Relaxed structures from a DFT study of the Si vacancy at the Si core of the basal 90° Shockley partial in SiC (P63mc)

They can include metastable forms and reference structures, such as a clean host or a free molecule. Learned potentials proposed many of the starting structures, and made any amorphous part.

The defect in the dipole's cell (C448Si447, charge +1, net moment 1 μB), relaxed in r2SCAN:
895
Lattice="19.5304 -20.1947 -1.4829 17.7455 20.1947 1.5496 0 0 12.3107" pbc="T T T"
C 7.002 -2.98 -0.083
Si 5.322 -2.255 -0.098
C 19.09 -17.964 -0.016
Si 20.897 -17.344 -0.022
C 20.982 -15.451 -0.001
C 15.701 -15.393 0.012
Si 17.477 -14.781 0.01
Si 22.777 -14.83 0.002
C 17.505 -12.895 0.023
C 22.814 -12.927 0.024
Si 15.744 -12.257 0.026
Si 21.043 -12.287 0.025
Si 26.388 -12.324 0.045
C 10.43 -10.412 0.028
C 15.739 -10.384 0.039
C 21.05 -10.393 0.039
C 26.395 -10.408 0.049
Si 13.965 -9.767 0.038
Si 19.273 -9.756 0.042
Si 24.614 -9.761 0.045
C 8.645 -7.951 0.006
Si 10.417 -7.352 0.039
C 31.767 -5.277 0.043
Si 6.927 -4.853 -0.031
Si 28.147 -4.619 0.036
C 33.648 -2.771 0.022
C 28.104 -2.688 0.013
Si 31.849 -2.118 0.021
C 13.94 -7.891 0.053
C 19.248 -7.862 0.056
C 24.605 -7.847 0.055
C 29.961 -7.83 0.052
Si 15.696 -7.251 0.059
Si 21.02 -7.234 0.058
Si 26.385 -7.202 0.056
C 10.408 -5.505 0.062
C 15.644 -5.369 0.08
C 20.967 -5.343 0.072
C 26.361 -5.288 0.061
Si 12.135 -4.814 0.082
Si 17.393 -4.724 0.08
Si 22.736 -4.704 0.072
C 12.081 -2.93 0.128
C 17.283 -2.832 0.097
C 22.633 -2.809 0.088
Si 15.487 -2.216 0.113
Si 20.808 -2.194 0.09
Si 26.234 -2.134 0.065
C 15.27 -0.331 0.14
C 20.619 -0.309 0.104
C 26.025 -0.248 0.09
Si 18.801 0.321 0.107
Si 24.159 0.359 0.084
Si 10.316 -2.407 0.156
Si 13.438 0.28 0.191
C 9.896 -0.574 0.454
C 8.304 -0.56 1.103
Si 7.883 -2.392 1.443
C 2.913 -0.319 1.424
Si 4.749 0.29 1.373
C 4.933 2.18 1.437
Si 6.777 2.763 1.441
Si 18.256 -17.319 1.532
C 23.656 -15.476 1.537
C 18.334 -15.431 1.545
Si 20.117 -14.807 1.544
Si 7.763 -7.35 1.539
C 7.773 -5.494 1.523
C 4.421 -2.876 1.452
Si 2.695 -2.214 1.46
Si 34.624 -2.174 1.544
C 34.828 -0.276 1.514
Si 36.659 0.342 1.518
Si 31.472 0.532 1.547
C 6.821 4.671 1.496
Si 10.426 10.432 1.543
C 15.79 12.319 1.536
C 21.096 12.281 1.536
Si 17.575 12.936 1.533
Si 22.867 12.885 1.536
Si 12.22 12.992 1.536
C 17.625 14.832 1.515
C 22.9 14.762 1.515
Si 14.054 15.511 1.518
Si 19.419 15.453 1.508
C 19.528 17.353 1.479
Si 17.781 17.999 1.486
Si 14.85 -14.748 1.556
C 25.488 -12.953 1.577
C 14.864 -12.875 1.564
C 20.154 -12.911 1.561
Si 13.097 -12.253 1.565
Si 18.389 -12.273 1.565
Si 23.712 -12.302 1.568
C 13.09 -10.393 1.574
C 18.389 -10.387 1.579
C 23.722 -10.399 1.581
Si 11.313 -9.798 1.569
Si 16.616 -9.754 1.581
Si 21.941 -9.759 1.581
Si 27.287 -9.761 1.591
C 11.3 -7.939 1.578
C 16.587 -7.867 1.596
C 21.923 -7.856 1.594
C 27.286 -7.835 1.594
Si 13.052 -7.29 1.593
Si 18.352 -7.239 1.598
Si 23.701 -7.222 1.596
Si 29.067 -7.187 1.591
C 13.017 -5.418 1.617
C 18.295 -5.352 1.614
C 23.661 -5.322 1.608
C 29.062 -5.257 1.585
Si 9.537 -4.916 1.603
Si 14.751 -4.746 1.623
Si 20.055 -4.716 1.614
Si 25.44 -4.666 1.608
Si 30.862 -4.627 1.58
C 19.944 -2.823 1.627
C 25.366 -2.757 1.626
C 30.872 -2.667 1.57
Si 18.135 -2.202 1.635
Si 23.514 -2.174 1.624
Si 28.988 -2.058 1.565
C 17.945 -0.317 1.647
C 23.334 -0.288 1.634
C 28.691 -0.203 1.646
Si 21.488 0.333 1.631
Si 26.857 0.439 1.598
C 10.517 2.084 1.648
C 15.958 2.202 1.638
C 21.296 2.221 1.613
C 26.529 2.299 1.604
C 31.603 2.358 1.56
Si 12.314 2.768 1.643
Si 17.723 2.835 1.622
Si 23.037 2.862 1.603
Si 33.391 2.931 1.553
Si 28.211 3.007 1.569
C 12.245 4.671 1.6
C 17.63 4.724 1.598
C 22.951 4.746 1.587
C 28.204 4.865 1.575
Si 8.629 5.281 1.561
Si 14.03 5.33 1.597
Si 19.395 5.361 1.591
Si 24.695 5.405 1.576
Si 29.961 5.474 1.566
C 8.637 7.213 1.554
C 13.996 7.24 1.575
C 19.348 7.255 1.574
C 24.66 7.281 1.57
C 29.962 7.335 1.575
Si 12.207 7.862 1.568
Si 17.565 7.879 1.573
Si 22.882 7.884 1.571
Si 28.186 7.927 1.571
C 12.205 9.778 1.552
C 17.55 9.773 1.556
C 22.861 9.758 1.56
Si 15.774 10.412 1.552
Si 21.091 10.393 1.554
Si 26.398 10.381 1.566
C 9.551 -3.086 1.667
C 14.653 -2.855 1.651
Si 12.868 -2.257 1.676
Si 16.125 0.31 1.668
C 12.585 -0.375 1.757
Si 10.709 0.186 1.891
Si 7.487 0.205 2.751
C 5.607 -0.362 2.884
Si 6.926 -4.853 3.047
C 7 -2.979 2.995
Si 5.32 -2.255 2.979
C 32.214 -0.238 3.049
Si 2.057 0.322 2.972
C 7.684 2.102 2.97
C 2.232 2.212 2.994
Si 4.053 2.823 2.984
Si 5.931 5.326 3.036
Si 22.059 15.421 3.045
Si 16.754 15.473 3.049
C 16.854 17.375 3.028
C 19.101 -17.965 3.067
Si 20.902 -17.344 3.058
C 20.985 -15.451 3.078
C 15.7 -15.408 3.088
Si 17.475 -14.787 3.088
Si 22.779 -14.83 3.08
C 17.504 -12.898 3.101
C 22.815 -12.926 3.103
Si 15.744 -12.26 3.105
Si 21.045 -12.286 3.103
Si 26.389 -12.324 3.123
C 10.43 -10.408 3.105
C 15.738 -10.385 3.117
C 21.051 -10.392 3.118
C 26.396 -10.408 3.127
Si 13.965 -9.766 3.117
Si 19.273 -9.756 3.12
Si 24.615 -9.76 3.123
C 8.644 -7.951 3.084
C 13.941 -7.891 3.131
C 19.249 -7.861 3.134
C 24.607 -7.845 3.133
C 29.965 -7.834 3.13
Si 10.417 -7.352 3.117
Si 15.696 -7.25 3.137
Si 21.021 -7.233 3.136
Si 26.388 -7.2 3.135
C 10.408 -5.505 3.14
C 20.968 -5.341 3.149
C 26.367 -5.284 3.144
C 31.785 -5.299 3.106
Si 22.737 -4.7 3.148
Si 28.159 -4.626 3.136
C 33.691 -2.793 3.088
C 28.135 -2.69 3.145
Si 31.917 -2.141 3.084
Si 34.045 0.377 3.063
Si 29.151 0.608 3.108
C 23.922 2.247 3.147
C 34.212 2.26 3.083
C 29.039 2.413 3.129
Si 9.549 2.689 3.139
Si 20.389 2.845 3.149
Si 25.629 2.93 3.131
Si 30.801 3.001 3.121
C 9.532 4.622 3.118
C 14.947 4.71 3.141
C 20.298 4.731 3.131
C 25.579 4.801 3.114
C 30.826 4.849 3.109
Si 11.326 5.293 3.13
Si 16.722 5.352 3.134
Si 22.052 5.372 3.124
Si 27.315 5.473 3.106
C 11.314 7.217 3.109
C 16.678 7.252 3.114
C 22.008 7.259 3.111
C 27.304 7.33 3.109
Si 9.532 7.858 3.094
Si 14.889 7.874 3.111
Si 20.229 7.879 3.11
Si 25.527 7.91 3.108
C 9.535 9.781 3.082
C 14.88 9.777 3.093
C 20.209 9.765 3.096
C 25.513 9.77 3.104
Si 13.101 10.42 3.086
Si 18.438 10.404 3.091
Si 23.738 10.383 3.097
C 13.114 12.34 3.071
C 18.451 12.302 3.074
C 23.735 12.257 3.08
Si 20.228 12.918 3.071
Si 14.906 12.954 3.069
C 20.276 14.808 3.05
C 14.948 14.859 3.052
C 15.644 -5.369 3.157
Si 12.135 -4.814 3.16
Si 17.393 -4.724 3.157
C 12.081 -2.93 3.206
C 17.283 -2.832 3.174
C 22.635 -2.804 3.16
Si 10.316 -2.406 3.234
Si 15.487 -2.216 3.19
Si 20.81 -2.193 3.163
Si 26.258 -2.109 3.178
C 15.271 -0.331 3.216
C 20.629 -0.307 3.167
C 26.065 -0.214 3.209
Si 18.806 0.322 3.176
Si 24.171 0.368 3.177
C 13.258 2.171 3.193
C 18.635 2.213 3.161
Si 15.035 2.818 3.173
Si 13.438 0.28 3.268
C 9.895 -0.574 3.532
C 8.304 -0.56 4.181
C 4.419 -2.876 4.531
Si 7.882 -2.392 4.521
Si 2.693 -2.214 4.538
C 2.908 -0.318 4.505
Si 4.746 0.29 4.452
C 4.932 2.18 4.515
Si 6.777 2.763 4.519
C 17.979 19.896 4.539
Si 18.252 -17.324 4.611
C 23.656 -15.476 4.615
C 18.333 -15.435 4.622
Si 14.843 -14.758 4.628
Si 20.115 -14.809 4.621
C 14.862 -12.88 4.64
C 20.153 -12.912 4.638
Si 13.098 -12.254 4.642
Si 18.388 -12.275 4.642
Si 23.713 -12.302 4.647
Si 11.313 -9.798 4.648
Si 7.762 -7.35 4.617
C 7.773 -5.494 4.601
C 30.994 -2.771 4.643
Si 34.643 -2.183 4.626
Si 29.212 -2.095 4.62
C 34.86 -0.283 4.607
C 29.762 -0.232 4.558
Si 36.673 0.34 4.604
Si 31.497 0.4 4.636
C 31.615 2.29 4.632
Si 33.385 2.905 4.633
C 6.82 4.671 4.574
C 28.193 4.887 4.642
Si 8.629 5.281 4.638
Si 29.957 5.479 4.648
C 8.637 7.212 4.632
C 24.655 7.291 4.646
Si 12.208 7.861 4.645
Si 17.566 7.879 4.65
Si 22.878 7.888 4.648
Si 28.184 7.934 4.65
C 12.206 9.777 4.628
C 17.551 9.772 4.633
C 22.858 9.761 4.637
Si 10.427 10.429 4.621
Si 15.774 10.411 4.628
Si 21.089 10.394 4.632
Si 26.396 10.382 4.643
C 15.79 12.317 4.611
C 21.094 12.282 4.614
Si 17.575 12.934 4.609
Si 22.866 12.886 4.614
Si 12.227 12.98 4.606
C 17.626 14.83 4.59
C 22.899 14.763 4.592
Si 14.072 15.495 4.591
Si 19.419 15.453 4.584
C 19.53 17.352 4.555
Si 17.785 17.998 4.561
C 25.488 -12.953 4.655
C 13.09 -10.393 4.652
C 18.389 -10.389 4.656
C 23.722 -10.397 4.659
Si 16.616 -9.755 4.658
Si 21.941 -9.758 4.66
Si 27.288 -9.761 4.669
C 11.3 -7.939 4.657
C 16.588 -7.868 4.673
C 21.924 -7.855 4.672
C 27.29 -7.834 4.672
Si 13.052 -7.29 4.671
Si 18.352 -7.238 4.676
Si 23.702 -7.219 4.674
Si 29.074 -7.193 4.672
C 13.017 -5.418 4.695
C 18.296 -5.351 4.692
C 23.661 -5.318 4.685
C 29.087 -5.263 4.666
Si 9.536 -4.916 4.68
Si 14.751 -4.746 4.701
Si 20.055 -4.714 4.69
Si 25.438 -4.66 4.684
Si 30.913 -4.674 4.658
C 9.551 -3.086 4.745
C 14.653 -2.855 4.728
C 19.944 -2.82 4.702
C 25.355 -2.753 4.701
Si 18.136 -2.201 4.711
Si 23.504 -2.167 4.7
C 17.95 -0.315 4.72
C 23.302 -0.283 4.706
Si 16.127 0.31 4.743
Si 21.474 0.335 4.703
C 10.517 2.084 4.725
C 15.959 2.202 4.715
C 21.284 2.223 4.689
C 26.461 2.387 4.697
Si 12.314 2.768 4.72
Si 17.725 2.835 4.699
Si 23.021 2.866 4.682
Si 28.177 3.051 4.661
C 12.245 4.671 4.678
C 17.632 4.724 4.675
C 22.945 4.75 4.664
Si 14.03 5.33 4.674
Si 19.397 5.36 4.668
Si 24.683 5.419 4.652
C 13.997 7.239 4.652
C 19.35 7.254 4.652
C 29.96 7.339 4.652
Si 12.868 -2.257 4.753
C 12.585 -0.375 4.835
Si 26.693 0.545 4.87
Si 10.709 0.186 4.968
Si 7.486 0.205 5.828
C 5.607 -0.362 5.962
Si 28.856 0.556 5.952
C 7.684 2.102 6.048
Si 20.896 -17.345 6.139
Si 6.926 -4.853 6.125
C 7 -2.979 6.073
Si 5.32 -2.255 6.058
Si 2.053 0.321 6.058
C 2.232 2.212 6.077
Si 4.052 2.822 6.064
Si 5.931 5.326 6.114
C 13.116 12.335 6.149
Si 14.909 12.948 6.148
Si 20.227 12.918 6.149
C 14.955 14.849 6.131
C 20.275 14.809 6.128
Si 22.058 15.421 6.123
Si 16.76 15.468 6.127
C 16.868 17.368 6.106
C 19.092 -17.967 6.15
C 20.982 -15.453 6.157
C 15.694 -15.414 6.161
Si 17.468 -14.792 6.162
Si 22.777 -14.831 6.158
C 17.502 -12.901 6.177
C 22.814 -12.927 6.18
Si 15.742 -12.263 6.18
Si 21.043 -12.287 6.181
Si 26.389 -12.324 6.201
C 10.43 -10.41 6.184
C 15.738 -10.386 6.193
C 21.051 -10.393 6.195
C 26.396 -10.407 6.204
Si 13.965 -9.767 6.194
Si 19.273 -9.757 6.197
Si 24.617 -9.758 6.201
C 8.645 -7.951 6.162
C 13.941 -7.891 6.208
C 19.248 -7.861 6.212
C 24.61 -7.841 6.21
C 29.968 -7.839 6.21
Si 10.417 -7.353 6.195
Si 15.696 -7.25 6.215
Si 21.02 -7.232 6.213
Si 26.393 -7.194 6.211
C 10.408 -5.505 6.218
C 15.644 -5.368 6.235
C 20.967 -5.34 6.226
C 26.376 -5.271 6.216
C 31.8 -5.321 6.198
Si 12.135 -4.814 6.238
Si 17.393 -4.723 6.234
Si 22.735 -4.699 6.225
Si 28.17 -4.601 6.194
C 22.628 -2.802 6.236
C 33.72 -2.812 6.174
C 28.165 -2.617 6.168
Si 20.805 -2.19 6.241
Si 31.958 -2.159 6.177
Si 26.227 -2.095 6.242
C 20.622 -0.304 6.247
C 32.275 -0.267 6.158
Si 34.049 0.358 6.164
C 18.633 2.214 6.24
C 34.216 2.248 6.164
C 23.888 2.252 6.231
C 29.03 2.403 6.153
Si 9.549 2.689 6.216
Si 20.386 2.845 6.231
Si 25.579 2.977 6.221
Si 30.783 2.965 6.167
C 9.532 4.622 6.195
C 14.948 4.709 6.218
C 20.297 4.732 6.211
C 25.56 4.834 6.199
C 30.823 4.833 6.174
Si 11.327 5.293 6.208
Si 16.723 5.352 6.211
Si 22.051 5.374 6.205
Si 27.306 5.483 6.182
C 11.314 7.217 6.186
C 16.679 7.252 6.192
C 22.008 7.26 6.19
C 27.301 7.337 6.186
Si 9.532 7.857 6.171
Si 14.89 7.873 6.188
Si 20.229 7.88 6.188
Si 25.524 7.911 6.188
C 9.536 9.78 6.16
C 14.882 9.776 6.171
C 20.209 9.765 6.174
C 25.51 9.771 6.183
Si 13.102 10.417 6.164
Si 18.437 10.404 6.169
Si 23.736 10.384 6.175
C 18.449 12.302 6.152
C 23.734 12.258 6.158
C 12.081 -2.93 6.283
C 17.284 -2.831 6.251
Si 10.316 -2.406 6.312
Si 15.487 -2.216 6.268
C 15.272 -0.331 6.293
C 25.87 -0.232 6.343
Si 13.439 0.28 6.345
Si 18.802 0.323 6.255
Si 24.079 0.363 6.28
C 13.259 2.171 6.271
Si 15.036 2.817 6.251
C 9.896 -0.573 6.609
C 8.304 -0.56 7.258
C 29.626 -0.221 7.483
Si 4.747 0.29 7.531
C 4.419 -2.876 7.61
Si 7.883 -2.392 7.598
Si 2.693 -2.214 7.618
C 2.91 -0.319 7.586
Si 31.39 0.392 7.646
C 4.932 2.18 7.594
Si 6.777 2.763 7.597
C 19.53 17.352 7.636
Si 17.784 17.997 7.646
C 17.973 19.895 7.633
Si 18.231 -17.328 7.688
C 23.655 -15.476 7.693
C 18.324 -15.438 7.699
Si 14.839 -14.76 7.7
Si 20.11 -14.811 7.698
C 25.487 -12.953 7.732
C 14.862 -12.881 7.716
C 20.15 -12.914 7.716
Si 13.097 -12.258 7.717
Si 18.386 -12.277 7.718
Si 23.712 -12.302 7.723
C 13.09 -10.395 7.729
C 18.388 -10.39 7.733
C 23.722 -10.398 7.736
Si 11.313 -9.8 7.726
Si 16.615 -9.755 7.735
Si 21.941 -9.759 7.736
Si 27.288 -9.76 7.746
C 11.3 -7.94 7.734
C 21.923 -7.856 7.749
C 27.289 -7.833 7.748
Si 7.763 -7.35 7.694
Si 13.052 -7.29 7.749
Si 29.072 -7.188 7.744
C 7.773 -5.495 7.678
C 29.08 -5.254 7.733
Si 30.905 -4.667 7.732
C 30.974 -2.765 7.713
Si 34.634 -2.18 7.718
Si 29.186 -2.076 7.68
C 34.832 -0.283 7.723
Si 36.654 0.338 7.702
C 31.595 2.281 7.687
C 26.438 2.4 7.748
Si 33.363 2.895 7.697
Si 28.171 3.04 7.687
C 6.821 4.67 7.652
C 28.19 4.882 7.705
Si 8.629 5.281 7.716
Si 19.397 5.361 7.748
Si 24.682 5.421 7.746
Si 29.955 5.471 7.712
C 8.637 7.212 7.71
C 13.998 7.239 7.73
C 19.349 7.255 7.73
C 24.655 7.292 7.733
C 29.96 7.334 7.725
Si 12.209 7.861 7.723
Si 17.566 7.879 7.728
Si 22.878 7.888 7.729
Si 28.184 7.93 7.728
C 12.208 9.777 7.707
C 17.55 9.772 7.712
C 22.858 9.761 7.716
Si 10.428 10.427 7.7
Si 15.774 10.41 7.708
Si 21.089 10.394 7.71
Si 26.396 10.381 7.722
C 15.789 12.316 7.692
C 21.093 12.283 7.692
Si 17.575 12.934 7.689
Si 22.866 12.886 7.692
Si 12.233 12.969 7.691
C 17.625 14.83 7.672
C 22.898 14.763 7.67
Si 14.084 15.484 7.674
Si 19.419 15.453 7.664
C 16.587 -7.868 7.75
Si 18.351 -7.238 7.753
Si 23.7 -7.221 7.751
C 13.017 -5.418 7.773
C 18.295 -5.351 7.769
C 23.658 -5.321 7.76
Si 9.536 -4.916 7.758
Si 14.751 -4.746 7.778
Si 20.054 -4.714 7.768
Si 25.435 -4.666 7.759
C 9.551 -3.086 7.822
C 14.654 -2.854 7.806
C 19.943 -2.82 7.78
C 25.343 -2.766 7.768
Si 12.869 -2.257 7.831
Si 18.135 -2.2 7.79
Si 23.491 -2.168 7.779
C 17.947 -0.314 7.799
C 23.258 -0.286 7.815
Si 16.127 0.31 7.821
Si 21.452 0.334 7.798
C 10.517 2.084 7.803
C 15.958 2.203 7.793
C 21.278 2.224 7.777
Si 12.314 2.768 7.798
Si 17.723 2.835 7.778
Si 23.016 2.868 7.773
C 12.245 4.671 7.755
C 17.632 4.724 7.754
C 22.943 4.751 7.75
Si 14.031 5.33 7.752
C 12.586 -0.375 7.912
Si 26.621 0.55 7.908
Si 10.71 0.186 8.046
Si 7.488 0.205 8.906
Si 28.769 0.565 8.893
C 5.609 -0.363 9.04
Si 5.321 -2.255 9.135
Si 2.054 0.321 9.136
C 7.685 2.101 9.125
Si 4.051 2.822 9.142
C 19.084 -17.966 9.223
Si 20.892 -17.346 9.214
C 20.979 -15.453 9.233
C 15.685 -15.413 9.24
Si 17.463 -14.793 9.239
Si 22.775 -14.831 9.235
C 8.646 -7.952 9.239
Si 6.927 -4.853 9.202
C 7.001 -2.98 9.15
C 28.124 -2.652 9.223
C 2.231 2.211 9.154
C 34.181 2.249 9.243
C 29.027 2.396 9.181
Si 30.767 2.969 9.213
C 30.82 4.834 9.243
Si 5.931 5.326 9.192
Si 9.532 7.857 9.249
C 9.535 9.779 9.238
Si 13.102 10.417 9.246
Si 18.437 10.404 9.248
C 13.116 12.334 9.236
C 18.449 12.303 9.231
C 23.735 12.256 9.236
Si 14.908 12.95 9.232
Si 20.227 12.918 9.228
C 20.275 14.809 9.208
C 14.954 14.85 9.22
Si 22.058 15.421 9.201
Si 16.758 15.47 9.21
C 16.863 17.371 9.193
C 17.501 -12.901 9.255
C 22.813 -12.927 9.257
Si 15.742 -12.26 9.256
Si 21.042 -12.288 9.257
Si 26.389 -12.324 9.278
C 10.431 -10.414 9.262
C 15.738 -10.385 9.27
C 21.05 -10.394 9.272
C 26.396 -10.408 9.281
Si 13.964 -9.768 9.271
Si 19.272 -9.757 9.274
Si 24.615 -9.76 9.278
C 13.94 -7.892 9.286
C 19.248 -7.862 9.289
C 24.607 -7.845 9.287
C 29.964 -7.834 9.285
Si 10.417 -7.353 9.272
Si 15.696 -7.251 9.292
Si 21.019 -7.234 9.29
Si 26.388 -7.199 9.288
C 10.408 -5.505 9.295
C 15.644 -5.369 9.312
C 20.965 -5.342 9.303
C 26.366 -5.282 9.291
C 31.782 -5.301 9.283
Si 12.136 -4.814 9.315
Si 17.393 -4.723 9.312
Si 22.733 -4.703 9.304
Si 28.154 -4.606 9.263
C 17.284 -2.831 9.33
C 22.625 -2.808 9.317
C 33.674 -2.786 9.257
Si 15.487 -2.216 9.346
Si 20.802 -2.191 9.322
Si 26.216 -2.114 9.3
Si 31.89 -2.131 9.262
C 20.607 -0.307 9.336
C 32.072 -0.232 9.269
Si 18.796 0.322 9.339
Si 33.943 0.368 9.252
C 13.259 2.171 9.349
C 18.631 2.213 9.321
C 23.908 2.247 9.316
Si 9.55 2.689 9.294
Si 15.035 2.817 9.329
Si 20.384 2.846 9.313
Si 25.615 2.945 9.304
C 9.532 4.622 9.273
C 14.948 4.709 9.296
C 20.296 4.732 9.292
C 25.573 4.811 9.289
Si 11.327 5.293 9.285
Si 16.723 5.352 9.289
Si 22.05 5.374 9.287
Si 27.318 5.463 9.26
C 11.314 7.217 9.264
C 16.679 7.252 9.27
C 22.007 7.261 9.271
C 27.306 7.324 9.266
Si 14.89 7.873 9.267
Si 20.228 7.88 9.267
Si 25.528 7.907 9.27
C 14.882 9.775 9.25
C 20.209 9.765 9.252
C 25.513 9.768 9.262
Si 23.738 10.382 9.253
C 12.082 -2.93 9.361
Si 10.316 -2.406 9.389
C 15.272 -0.331 9.372
C 25.891 -0.249 9.414
Si 13.439 0.28 9.423
Si 24.093 0.356 9.367
C 9.896 -0.574 9.687
C 8.305 -0.56 10.336
C 29.036 -0.138 10.594
Si 4.75 0.29 10.608
C 4.421 -2.876 10.687
Si 7.883 -2.392 10.676
Si 2.696 -2.214 10.695
C 2.915 -0.319 10.661
C 4.933 2.18 10.67
Si 6.778 2.763 10.674
C 6.821 4.67 10.729
C 22.899 14.762 10.748
Si 19.418 15.453 10.743
C 19.528 17.352 10.716
Si 17.781 17.998 10.726
C 17.975 19.894 10.714
Si 18.236 -17.322 10.761
C 23.655 -15.476 10.769
C 18.324 -15.434 10.776
Si 20.111 -14.809 10.775
Si 14.85 -14.745 10.781
C 25.487 -12.953 10.81
C 14.867 -12.872 10.795
C 20.151 -12.912 10.793
Si 13.098 -12.257 10.796
Si 18.387 -12.274 10.795
Si 23.712 -12.303 10.801
C 13.09 -10.395 10.807
C 18.389 -10.389 10.81
C 23.721 -10.399 10.813
Si 11.314 -9.8 10.803
Si 16.615 -9.754 10.812
Si 21.94 -9.76 10.814
Si 27.287 -9.761 10.823
C 11.3 -7.94 10.812
C 16.587 -7.868 10.828
C 21.921 -7.858 10.826
C 27.285 -7.835 10.826
Si 7.763 -7.35 10.772
Si 13.052 -7.29 10.826
Si 18.351 -7.239 10.831
Si 23.699 -7.224 10.828
Si 29.066 -7.186 10.82
C 7.773 -5.495 10.755
C 18.295 -5.352 10.847
C 23.655 -5.326 10.838
C 29.063 -5.256 10.809
Si 9.537 -4.916 10.835
Si 20.054 -4.715 10.847
Si 25.432 -4.674 10.835
Si 30.866 -4.632 10.808
C 25.343 -2.774 10.844
C 30.887 -2.695 10.793
Si 34.611 -2.174 10.791
Si 29.038 -2.027 10.77
C 34.802 -0.278 10.778
Si 36.642 0.341 10.767
Si 31.119 0.466 10.774
C 26.531 2.3 10.82
C 31.546 2.309 10.772
Si 23.028 2.866 10.849
Si 33.337 2.897 10.773
Si 28.225 2.984 10.762
C 12.245 4.671 10.833
C 17.63 4.724 10.833
C 22.947 4.749 10.828
C 28.207 4.852 10.786
Si 8.63 5.281 10.794
Si 14.03 5.33 10.83
Si 19.395 5.361 10.827
Si 24.691 5.411 10.824
Si 29.962 5.466 10.788
C 8.637 7.212 10.787
C 13.997 7.239 10.808
C 19.348 7.255 10.809
C 24.658 7.285 10.811
C 29.963 7.331 10.803
Si 12.208 7.862 10.802
Si 17.565 7.879 10.806
Si 22.88 7.886 10.807
Si 28.187 7.925 10.805
C 12.206 9.778 10.786
C 17.55 9.773 10.79
C 22.86 9.759 10.794
Si 10.427 10.43 10.777
Si 15.774 10.411 10.787
Si 21.09 10.393 10.788
Si 26.398 10.38 10.8
C 15.789 12.318 10.773
C 21.095 12.282 10.77
Si 17.575 12.935 10.768
Si 22.867 12.885 10.77
Si 12.226 12.98 10.773
C 17.624 14.832 10.752
Si 14.065 15.5 10.754
C 13.017 -5.418 10.85
Si 14.751 -4.746 10.856
C 9.552 -3.086 10.899
C 14.654 -2.855 10.884
C 19.944 -2.822 10.862
Si 12.868 -2.257 10.909
Si 18.135 -2.201 10.869
Si 23.494 -2.176 10.856
C 17.945 -0.316 10.882
C 23.266 -0.294 10.891
Si 16.125 0.31 10.902
Si 21.458 0.331 10.877
Si 26.866 0.445 10.885
C 10.517 2.084 10.88
C 15.957 2.202 10.872
C 21.287 2.222 10.855
Si 12.314 2.768 10.876
Si 17.722 2.835 10.858
C 12.585 -0.375 10.99
Si 10.71 0.186 11.124
Si 7.488 0.205 11.983
C 5.61 -0.362 12.117
Si 2.056 0.321 12.206
C 7.685 2.102 12.203
C 2.231 2.211 12.228
Si 4.052 2.822 12.217
C 32.03 -0.217 12.294
Si 33.96 0.382 12.299
C 34.177 2.26 12.314
C 29.052 2.552 12.332
Si 30.793 3.003 12.315
C 30.833 4.862 12.335
Si 5.931 5.326 12.269
Si 27.331 5.449 12.336
C 11.314 7.217 12.342
C 16.677 7.252 12.347
C 22.007 7.259 12.347
C 27.31 7.314 12.342
Si 9.532 7.858 12.327
Si 14.888 7.874 12.344
Si 20.228 7.88 12.344
Si 25.533 7.904 12.344
C 9.535 9.781 12.316
C 14.88 9.777 12.328
C 20.209 9.765 12.329
C 25.516 9.766 12.339
Si 13.1 10.421 12.324
Si 18.438 10.404 12.325
Si 23.74 10.381 12.33
C 13.112 12.342 12.313
C 18.451 12.302 12.308
C 23.737 12.255 12.313
Si 20.228 12.917 12.305
Si 14.905 12.956 12.309
C 20.276 14.808 12.285
C 14.945 14.861 12.296
Si 22.059 15.421 12.279
Si 16.751 15.474 12.287
C 16.847 17.377 12.269
C 13.258 2.171 12.427
C 18.634 2.213 12.398
C 23.938 2.243 12.379
Si 9.549 2.689 12.372
Si 15.034 2.817 12.407
Si 20.388 2.845 12.388
Si 25.66 2.907 12.366
C 9.532 4.622 12.35
C 14.947 4.71 12.374
C 20.297 4.731 12.368
C 25.591 4.783 12.353
Si 11.326 5.293 12.363
Si 16.721 5.352 12.367
Si 22.051 5.373 12.362
C 17.976 19.895 13.776
